Relaxed surfaces of Ga2AsSb (P-4m2)

Miller indices refer to the conventional cell with roughly a = 4.2 Å, c = 5.9 Å. A slab's termination, or an adsorbate's site, needn't be the most stable one. Unless it was free, the lattice is the bulk crystal's, which may come from another functional.

A (112) slab (7 As, 14 Ga and 7 Sb atoms), relaxed in r2SCAN+rVV10:
28
Lattice="5.8789 0 0 0 8.3144 0 0 0 26.8949" pbc="T T F"
Sb 3.077 2.14 6.833
As 3.011 6.131 7.092
Ga 1.938 8.237 7.64
Ga 1.703 4.18 7.732
Ga 4.251 2.149 9.232
Ga 4.34 6.141 9.18
Sb 5.786 0.013 9.262
As 5.763 4.12 9.347
As 2.857 2.059 11.325
Ga 1.411 4.078 11.324
Ga 1.368 0.066 11.444
Sb 2.88 6.245 11.368
Ga 4.316 2.002 13.344
As 5.786 0.001 13.447
Sb 5.79 4.158 13.447
Ga 4.316 6.313 13.55
Sb 2.88 2.071 15.527
Ga 1.368 8.25 15.451
Ga 1.411 4.238 15.57
As 2.857 6.257 15.57
As 5.763 4.196 17.548
Sb 5.786 8.303 17.633
Ga 4.34 2.175 17.715
Ga 4.251 6.166 17.663
Ga 1.703 4.136 19.163
Ga 1.938 0.079 19.255
As 3.011 2.185 19.803
Sb 3.077 6.175 20.062

A (100) slab (4 As, 8 Ga and 4 Sb atoms), relaxed in r2SCAN+rVV10 with the first 8 atoms held:
16
Lattice="4.157 0 0 0 5.8794 0 0 0 28.8295" pbc="T T F"
Sb 2.079 2.94 11.297
Ga 0 4.511 11.297
As 0 0 13.376
Ga 2.079 1.368 13.376
Sb 2.079 2.94 15.454
Ga 0 4.511 15.454
As 0 0 17.533
Ga 2.079 1.368 17.533
Sb 2.079 2.803 6.807
Ga 0 4.078 7.704
Ga 2.079 1.442 9.107
As 0 0.051 9.273
Sb 2.079 2.961 19.635
Ga 0 4.538 19.624
Ga 2.079 0.964 21.296
As 0 5.653 21.83

A (210) slab (14 As, 28 Ga and 14 Sb atoms), relaxed in r2SCAN+rVV10:
56
Lattice="9.2954 0 0 0 11.7588 0 0 0 27.2935" pbc="T T F"
As 0.455 11.3 7.275
Sb 2.6 3.028 7.691
Sb 2.348 9.388 7.659
Ga 4.958 2.068 8.031
Ga 7.799 10.655 8.514
Ga 6.507 3.9 8.577
As 5.397 5.997 8.847
Ga 1.171 1.229 8.96
As 5.639 11.706 9.067
Ga 1.256 7.77 9.393
Ga 3.607 4.498 9.718
Sb 8.519 2.851 9.84
Ga 3.616 10.325 9.837
Sb 8.214 8.637 10.053
Ga 6.607 1.357 10.927
As 1.869 5.902 10.859
Ga 6.338 6.963 10.865
As 1.912 11.746 10.955
Sb 4.627 2.938 11.7
Ga 9.272 4.506 11.723
Sb 4.635 8.764 11.713
Ga 0.007 10.371 11.801
As 7.403 5.788 12.73
Ga 2.781 7.252 12.743
Ga 2.856 1.347 12.765
As 7.444 11.712 12.762
Sb 0.954 2.935 13.6
Ga 5.589 10.289 13.632
Ga 5.566 4.409 13.661
Sb 0.905 8.814 13.694
As 3.711 5.833 14.531
Ga 8.299 7.226 14.529
Ga 8.373 1.373 14.55
As 3.751 11.667 14.563
Ga 1.852 4.492 15.493
Sb 6.52 2.885 15.581
Sb 6.528 8.817 15.594
Ga 1.882 10.386 15.571
As 9.243 5.866 16.339
As 9.285 0.023 16.435
Ga 4.816 1.083 16.429
Ga 4.547 7.236 16.366
Sb 2.94 2.758 17.24
Ga 7.539 4.446 17.457
Sb 2.635 8.731 17.453
Ga 7.548 10.377 17.575
Ga 0.603 1.891 17.901
As 5.515 5.827 18.226
Ga 0.688 7.109 18.333
As 5.757 0.118 18.447
Ga 4.648 9.78 18.716
Ga 3.355 4.775 18.78
Ga 6.197 7.948 19.262
Sb 8.807 3.508 19.634
Sb 8.554 8.908 19.602
As 1.404 5.421 20.018

A (311) slab (8 As, 16 Ga and 8 Sb atoms), relaxed in r2SCAN+rVV10 with the first 12 atoms held:
32
Lattice="7.2006 0 0 -0.0008 10.9987 0 0 0 24.2002" pbc="T T F"
Ga 4.717 7.125 10.303
As 2.4 6.285 10.646
Ga 3.682 10.944 10.989
Sb 1.2 10.213 11.287
Ga 2.317 3.982 11.586
As 0 3.142 11.929
Ga 1.283 7.802 12.272
Sb 6 7.07 12.57
Ga 7.118 0.84 12.869
As 4.801 0 13.212
Ga 6.083 4.659 13.554
Sb 3.6 3.928 13.853
Sb 1.009 8.589 7.031
As 6.993 1.547 7.948
Ga 2.959 10.018 7.913
Ga 2.142 1.333 8.254
Sb 5.803 5.496 8.465
Ga 0.867 6.689 8.775
Ga 7.073 10.242 8.884
As 4.782 9.418 9.423
Ga 6.234 3.171 9.639
Sb 3.699 2.425 10.011
Ga 4.791 8.764 14.294
As 2.338 7.814 14.56
Ga 3.896 1.501 14.86
Sb 1.406 0.782 15.111
Ga 1.887 5.441 15.107
Ga 0.732 9.34 15.633
As 6.907 4.788 15.917
Ga 6.883 2.358 16.169
Sb 5.597 9.385 16.793
As 5.023 1.05 16.999

A (311) slab (8 As, 16 Ga and 8 Sb atoms), relaxed in r2SCAN+rVV10 with the first 12 atoms held:
32
Lattice="7.2006 0 0 -0.0008 10.9987 0 0 0 24.2445" pbc="T T F"
Ga 1.283 6.231 10.391
Sb 6 5.499 10.69
Ga 7.117 10.267 10.989
As 4.8 9.427 11.331
Ga 6.083 3.088 11.674
Sb 3.6 2.357 11.973
Ga 4.717 7.125 12.272
As 2.4 6.285 12.614
Ga 3.682 10.944 12.957
Sb 1.2 10.213 13.256
Ga 2.317 3.982 13.554
As 0 3.142 13.897
As 4.498 7.943 7.376
Sb 3.362 0.891 7.746
Ga 6.437 9.274 7.862
Ga 5.859 0.688 8.298
As 2.187 4.775 8.642
Ga 4.294 5.948 8.733
Ga 3.634 9.568 9.069
Sb 1.218 8.629 9.396
Ga 2.422 2.506 9.598
As 0.053 1.605 10.094
Ga 1.362 7.84 14.291
Sb 6.005 7.064 14.641
Ga 0.117 0.84 14.951
As 4.951 0.084 15.107
Ga 5.557 4.509 15.071
Ga 4.367 8.818 15.707
Sb 3.255 4.027 16.132
Ga 3.262 1.415 16.205
As 2.203 8.407 16.604
Sb 1.361 10.938 17.192

A (113) slab (14 As, 28 Ga and 14 Sb atoms), relaxed in r2SCAN+rVV10:
56
Lattice="5.8789 0 0 0 21.1972 0 0 0 25.6943" pbc="T T F"
Sb 5.219 19.837 7.317
As 3.3 13.597 7.727
As 5.796 3.065 7.788
Ga 4.488 1.036 8.204
Sb 5.78 7.554 8.401
Ga 2.357 11.404 8.52
Ga 2.246 15.596 8.577
Ga 4.737 5.126 8.676
Sb 3.154 18.205 8.693
Ga 4.065 9.514 9.201
Ga 1.192 19.945 9.28
As 0.073 11.26 9.553
As 2.624 0.75 9.715
Ga 4.689 13.369 9.77
Ga 1.261 2.818 9.857
Sb 0.16 15.619 10.239
Sb 2.695 4.973 10.3
Ga 1.123 7.101 10.754
Ga 4.454 17.661 10.928
As 2.76 8.916 11.266
As 5.875 19.587 11.395
Ga 4.282 0.331 11.596
Ga 1.376 10.918 11.625
Sb 3.01 13.027 11.868
Sb 5.693 2.489 12
Ga 1.554 15.126 12.413
Ga 4.179 4.612 12.477
As 5.701 6.523 12.847
As 2.987 17.122 12.847
Ga 4.179 8.434 13.217
Ga 1.554 19.117 13.282
Sb 5.693 10.557 13.695
Sb 3.01 0.019 13.826
Ga 1.376 2.128 14.069
Ga 4.282 12.715 14.098
As 5.875 14.656 14.3
As 2.76 4.13 14.428
Ga 4.454 16.583 14.766
Ga 1.123 5.945 14.94
Sb 2.695 8.073 15.394
Sb 0.16 18.624 15.455
Ga 1.261 10.228 15.838
Ga 4.689 20.874 15.924
As 2.624 12.295 15.979
As 0.073 1.786 16.142
Ga 1.192 14.298 16.414
Ga 4.065 3.532 16.494
Ga 4.737 7.92 17.018
Sb 3.154 16.038 17.001
Ga 2.246 18.647 17.117
Ga 2.357 1.642 17.174
Sb 5.78 5.492 17.294
Ga 4.488 12.01 17.49
As 5.796 9.981 17.906
As 3.3 20.646 17.967
Sb 5.219 14.406 18.378

A (211) slab (7 As, 14 Ga and 7 Sb atoms), relaxed in r2SCAN+rVV10 with the first 12 atoms held:
28
Lattice="7.2006 0 0 -2.4007 7.9602 0 0 0 25.3891" pbc="T T F"
Ga 7.118 0.05 10.685
Ga -1.117 3.93 10.746
Sb 3.6 3.256 11.159
As 2.4 7.236 11.159
Ga 3.683 1.035 12.519
Ga 2.317 5.115 12.458
Sb 1.2 0.362 12.931
As 0 4.342 12.931
Ga -0.083 2.221 14.23
Ga -1.117 6.101 14.291
As 4.801 1.447 14.704
Sb 3.6 5.427 14.704
Sb 3.37 1.122 7.216
As 2.131 5.106 7.523
Ga 4.038 6.508 7.735
Ga 5.861 0.999 7.813
Ga 2.42 3.004 8.786
Ga 1.269 6.994 8.887
As 0.058 2.196 9.448
Sb -1.159 6.136 9.369
Ga 3.74 3.25 16.109
Ga 2.548 7.331 16.108
As 0.16 6.581 16.4
Sb 1.174 2.52 16.607
Ga 0.852 0.033 17.387
Ga -0.44 4.448 17.368
As 4.593 4.176 18.308
Sb 3.703 6.745 18.522

A (110) slab (5 As, 10 Ga and 5 Sb atoms), relaxed in r2SCAN+rVV10:
20
Lattice="5.8794 0 0 0 5.8789 0 0 0 28.9772" pbc="T T F"
Sb 2.743 5.645 8.318
Ga 4.434 1.615 8.364
As 0.244 3.139 8.669
Ga 1.404 1.366 10.063
Ga 4.491 4.475 10.063
Sb 2.944 2.921 11.527
As 5.875 5.871 11.582
Ga 4.516 1.476 13.027
Ga 1.359 4.373 13.013
As 0 2.927 14.489
Sb 2.94 5.858 14.489
Ga 1.363 1.476 15.951
Ga 4.521 4.373 15.964
As 0.004 5.871 17.395
Sb 2.936 2.921 17.45
Ga 4.475 1.366 18.914
Ga 1.389 4.475 18.915
As 5.635 3.139 20.308
Ga 1.446 1.615 20.613
Sb 3.136 5.645 20.66

A (210) slab (14 As, 28 Ga and 14 Sb atoms), relaxed in r2SCAN+rVV10:
56
Lattice="9.2954 0 0 0 11.7588 0 0 0 27.2935" pbc="T T F"
Sb 7.252 8.208 7.111
As 8.931 6.245 7.931
Ga 2.118 11.018 7.944
As 9.207 0.159 7.991
Ga 3.898 0.914 8.556
Sb 2.667 3.182 8.57
Ga 5.199 7.62 8.557
Sb 2.808 8.65 8.847
Ga 7.638 10.243 8.9
Ga 7.55 4.941 9.365
Ga 1.03 1.428 9.821
Ga 0.846 7.185 9.921
As 5.631 11.574 9.892
As 5.474 5.846 10.176
Sb 8.359 2.906 10.777
Ga 3.525 4.342 10.751
Ga 3.71 10.25 10.845
Sb 8.443 8.864 10.964
Ga 6.47 1.309 11.689
As 1.911 0.001 11.757
As 1.796 5.821 11.757
Ga 6.582 7.288 11.913
Sb 4.626 2.914 12.644
Ga 9.243 4.487 12.707
Sb 4.618 8.755 12.786
Ga 0.074 10.437 12.793
Ga 2.857 1.281 13.65
Ga 2.72 7.16 13.644
As 7.427 11.756 13.575
As 7.446 5.876 13.718
Sb 0.959 2.876 14.507
Ga 5.503 4.558 14.501
Sb 0.952 8.793 14.65
Ga 5.63 10.367 14.586
Ga 8.29 1.408 15.381
As 3.666 5.88 15.536
As 3.781 11.7 15.536
Ga 8.403 7.189 15.605
Sb 6.429 2.985 16.33
Ga 1.868 4.371 16.448
Sb 6.513 8.786 16.516
Ga 2.053 10.221 16.543
As 0.103 11.725 17.118
Ga 4.731 1.305 17.373
As 9.242 5.694 17.402
Ga 4.548 7.307 17.473
Ga 7.322 10.82 17.928
Sb 2.769 2.771 18.446
Ga 7.235 4.363 18.393
Ga 0.378 1.741 18.737
Ga 1.679 6.793 18.738
Sb 2.91 9.061 18.724
Ga 3.459 5.138 19.35
As 5.666 6.039 19.303
As 5.941 0.365 19.363
Sb 7.62 2.328 20.182

A (310) slab (8 As, 16 Ga and 8 Sb atoms), relaxed in r2SCAN+rVV10 with the first 14 atoms held:
32
Lattice="5.8794 0 0 0 13.1456 0 0 0 26.1111" pbc="T T F"
Ga 4.511 5.916 11.084
Ga 1.368 12.488 11.084
Sb 2.94 3.944 11.741
As 0 10.516 11.741
Ga 4.511 1.972 12.398
Ga 1.368 8.545 12.398
Sb 2.94 0 13.056
As 0 6.573 13.056
Ga 1.368 4.601 13.713
Ga 4.511 11.174 13.713
As 0 2.629 14.37
Sb 2.94 9.202 14.37
Ga 1.368 0.657 15.027
Ga 4.511 7.23 15.027
As 5.609 8.946 7.806
Ga 1.466 10.421 8.285
As 5.602 5.065 9.02
Ga 0.909 7.149 8.982
Sb 3.099 12.225 8.957
Ga 4.422 10.032 9.785
Ga 0.945 3.301 10.189
As 5.685 1.174 10.364
Sb 2.955 7.91 10.399
As 5.874 11.823 15.647
Ga 4.03 3.154 15.838
Sb 2.775 5.404 15.898
Ga 1.338 9.865 16.372
As 0.181 7.723 16.942
Ga 3.997 12.363 17.103
Sb 2.685 1.43 17.258
Ga 4.346 9.017 17.778
Sb 2.653 10.653 18.635

A (114) slab (8 As, 16 Ga and 8 Sb atoms), relaxed in r2SCAN+rVV10:
32
Lattice="5.8789 0 0 0 13.1458 0 0 0 24.6159" pbc="T T F"
As 0.255 2.332 7.437
Sb 2.156 8.83 7.719
Ga 5.223 0.049 7.999
Ga 5.113 4.294 8.482
Ga 1.052 11.221 8.529
Sb 0.111 6.942 8.881
As 2.922 12.915 8.995
Ga 1.645 1.875 9.429
Ga 4.038 8.657 9.714
Sb 3.008 4.071 10.124
As 5.657 10.444 10.511
Ga 1.434 6.07 11.015
Ga 4.264 12.408 11.006
Sb 5.851 1.325 11.488
As 2.904 7.89 11.768
Ga 4.333 3.359 12.291
Ga 1.394 9.788 12.325
As 5.843 5.258 12.848
Sb 2.911 11.822 13.128
Ga 1.325 0.739 13.61
Ga 4.374 7.077 13.601
As 2.717 2.704 14.105
Sb 0.068 9.077 14.492
Ga 1.098 4.49 14.902
Ga 4.585 11.272 15.187
As 5.861 0.232 15.621
Sb 3.05 6.206 15.735
Ga 3.992 1.926 16.087
Ga 2.174 8.853 16.134
Ga 2.283 13.099 16.617
Sb 5.095 4.317 16.897
As 3.195 10.815 17.179
